Relaxed surfaces of PtGeSe (Pca21)

Miller indices refer to the conventional cell with roughly a = 6.0 Å, b = 6.1 Å, c = 6.0 Å. A slab's termination, or an adsorbate's site, needn't be the most stable one. Unless it was free, the lattice is the bulk crystal's, which may come from another functional.

A (100) slab (8 Ge, 8 Pt and 8 Se atoms), relaxed in r2SCAN+rVV10:
24
Lattice="5.9253 0 0 0 5.9999 0 0 0 24.566" pbc="T T F"
Se 5.29 0.779 6.852
Ge 3.846 3.606 7.273
Pt 5.915 4.503 7.742
Pt 3.005 1.486 7.868
Se 2.295 5.178 8.273
Ge 0.674 2.232 8.368
Ge 3.627 2.295 10.098
Se 5.209 5.229 10.052
Pt 5.862 1.573 10.693
Pt 2.883 4.489 10.818
Se 2.222 0.836 11.465
Ge 0.621 3.789 11.473
Se 5.185 0.836 13.101
Ge 3.584 3.789 13.093
Pt 5.846 4.489 13.748
Pt 2.9 1.573 13.873
Ge 0.664 2.295 14.468
Se 2.246 5.229 14.514
Ge 3.636 2.232 16.198
Se 5.258 5.178 16.293
Pt 0.042 1.486 16.698
Pt 2.952 4.503 16.824
Ge 0.883 3.606 17.293
Se 2.328 0.779 17.714

A (100) slab (12 Ge, 12 Pt and 12 Se atoms), relaxed in r2SCAN+rVV10 with the first 16 atoms held:
36
Lattice="5.9253 0 0 0 5.9999 0 0 0 30.5183" pbc="T T F"
Se 2.278 0.819 11.488
Ge 0.699 3.746 11.504
Se 5.24 0.819 13.078
Ge 3.662 3.746 13.062
Pt 5.904 4.463 13.727
Pt 2.942 1.537 13.815
Ge 0.699 2.254 14.48
Se 2.278 5.181 14.464
Ge 3.662 2.254 16.038
Se 5.24 5.181 16.054
Pt 5.904 1.537 16.703
Pt 2.942 4.463 16.791
Se 2.278 0.819 17.441
Ge 0.699 3.746 17.456
Se 5.24 0.819 19.03
Ge 3.662 3.746 19.015
Se 5.367 0.753 6.853
Ge 3.919 3.583 7.248
Pt 0.063 4.474 7.749
Pt 3.079 1.462 7.873
Se 2.375 5.146 8.293
Ge 0.746 2.202 8.378
Ge 3.694 2.264 10.09
Se 5.293 5.188 10.051
Pt 0.005 1.543 10.691
Pt 2.953 4.456 10.813
Pt 5.916 4.456 19.706
Pt 2.968 1.543 19.828
Ge 0.732 2.264 20.428
Se 2.33 5.188 20.467
Ge 3.709 2.202 22.14
Se 5.337 5.146 22.225
Pt 0.116 1.462 22.645
Pt 3.026 4.474 22.77
Ge 0.956 3.583 23.27
Se 2.404 0.753 23.665
